Relaxed surfaces of HgZn2S3 (Fdd2)

Miller indices refer to the conventional cell with roughly a = 8.0 Å, b = 23.9 Å, c = 11.2 Å. A slab's termination, or an adsorbate's site, needn't be the most stable one. Unless it was free, the lattice is the bulk crystal's, which may come from another functional.

A (010) slab with H added as an adsorbate (1 H, 4 Hg, 12 S and 8 Zn atoms), relaxed in r2SCAN with the first 12 atoms held:
25
Lattice="6.7883 0 0 -2.2144 6.4169 0 0 0 24.0747" pbc="T T F"
S 2.167 5.527 5.74
S 0.048 2.583 5.827
Hg 6.498 0.202 6.313
Zn 2.074 3.377 6.388
S 3.563 2.303 7.706
Zn 1.22 6.361 7.683
Zn -1.032 3.201 7.778
S -0.948 5.539 8.015
S 2.426 5.677 9.606
S -0.08 2.311 9.774
Hg 2.336 3.119 9.853
Zn -2.149 6.377 9.856
Hg 1.236 6.373 11.708
Zn -1.023 3.148 11.758
S -1.163 5.504 11.766
S 3.538 2.497 11.995
Zn 0.035 0.032 13.642
S 0.176 2.35 13.58
Zn 2.363 3.166 13.937
S 2.437 5.549 13.891
Zn 3.186 0.276 15.182
S -1.004 5.562 15.518
S 3.116 2.346 15.964
Hg 5.757 2.527 16.041
H 0.712 0.032 16.405

A (010) slab with H added as an adsorbate (1 H, 4 Hg, 12 S and 8 Zn atoms, net moment 0.8 μB), relaxed in r2SCAN with the first 12 atoms held:
25
Lattice="6.7883 0 0 -2.2144 6.4169 0 0 0 24.0747" pbc="T T F"
S 2.167 5.527 5.74
S 0.048 2.583 5.827
Hg 6.498 0.202 6.313
Zn 2.074 3.377 6.388
S 3.563 2.303 7.706
Zn 1.22 6.361 7.683
Zn -1.032 3.201 7.778
S -0.948 5.539 8.015
S 2.426 5.677 9.606
S -0.08 2.311 9.774
Hg 2.336 3.119 9.853
Zn -2.149 6.377 9.856
Zn -1.081 3.195 11.684
S -1.174 5.52 11.794
Hg 1.278 6.3 11.764
S 3.536 2.467 11.974
S 0.276 2.254 13.4
Zn -2.125 6.243 13.837
S 2.415 5.548 13.93
Zn 2.483 3.203 13.954
H -0.364 2.669 14.531
Zn 3.124 0.209 15.3
S -1.113 5.833 15.806
S 3.159 2.35 15.927
Hg 5.535 3.3 16.485

A (010) slab with H added as an adsorbate (1 H, 4 Hg, 12 S and 8 Zn atoms, net moment 1 μB), relaxed in r2SCAN with the first 12 atoms held:
25
Lattice="6.7883 0 0 -2.2144 6.4169 0 0 0 24.0747" pbc="T T F"
S 2.167 5.527 5.74
S 0.048 2.583 5.827
Hg 6.498 0.202 6.313
Zn 2.074 3.377 6.388
S 3.563 2.303 7.706
Zn 1.22 6.361 7.683
Zn -1.032 3.201 7.778
S -0.948 5.539 8.015
S 2.426 5.677 9.606
S -0.08 2.311 9.774
Hg 2.336 3.119 9.853
Zn -2.149 6.377 9.856
Hg 1.228 6.353 11.713
Zn -1.019 3.152 11.756
S -1.173 5.504 11.789
S 3.55 2.487 11.956
S 0.188 2.33 13.566
Zn -2.128 6.414 13.739
Zn 2.338 3.216 13.836
S 2.443 5.568 13.885
Zn 3.181 0.271 15.195
S 3.366 2.45 15.782
S -1.087 5.957 15.753
Hg 5.651 3.185 15.905
H 0.365 3.532 16.457

A (010) slab with H added as an adsorbate (1 H, 4 Hg, 12 S and 8 Zn atoms, net moment 1 μB), relaxed in r2SCAN with the first 12 atoms held:
25
Lattice="6.7883 0 0 -2.2144 6.4169 0 0 0 24.0747" pbc="T T F"
S 2.167 5.527 5.74
S 0.048 2.583 5.827
Hg 6.498 0.202 6.313
Zn 2.074 3.377 6.388
S 3.563 2.303 7.706
Zn 1.22 6.361 7.683
Zn -1.032 3.201 7.778
S -0.948 5.539 8.015
S 2.426 5.677 9.606
S -0.08 2.311 9.774
Hg 2.336 3.119 9.853
Zn -2.149 6.377 9.856
Zn -1.072 3.175 11.735
S -1.161 5.518 11.778
Hg 1.274 6.277 11.754
S 3.53 2.426 11.947
S 0.138 2.334 13.583
Zn -2.068 6.36 13.782
Zn 2.39 3.091 13.881
S 2.525 5.452 13.856
Zn 3.242 0.108 15.138
S -1 5.812 15.712
S 3.189 2.219 15.822
Hg -0.538 2.796 15.881
H -0.762 2.925 17.473

A (010) slab (4 Hg, 12 S and 8 Zn atoms), relaxed in r2SCAN with the first 12 atoms held:
24
Lattice="6.7883 0 0 -2.2144 6.4169 0 0 0 24.0747" pbc="T T F"
S 2.167 5.527 5.74
S 0.048 2.583 5.827
Hg 6.498 0.202 6.313
Zn 2.074 3.377 6.388
S 3.563 2.303 7.706
Zn 1.22 6.361 7.683
Zn -1.032 3.201 7.778
S -0.948 5.539 8.015
S 2.426 5.677 9.606
S -0.08 2.311 9.774
Hg 2.336 3.119 9.853
Zn -2.149 6.377 9.856
Zn -1.045 3.171 11.716
Hg 1.232 6.325 11.723
S -1.187 5.521 11.802
S 3.533 2.466 11.968
S 0.157 2.331 13.559
Zn -2.142 6.413 13.796
Zn 2.327 3.148 13.891
S 2.455 5.506 13.868
Zn 3.18 0.16 15.187
Hg 5.384 3.413 15.259
S -1.064 5.793 15.748
S 3.275 2.311 15.832
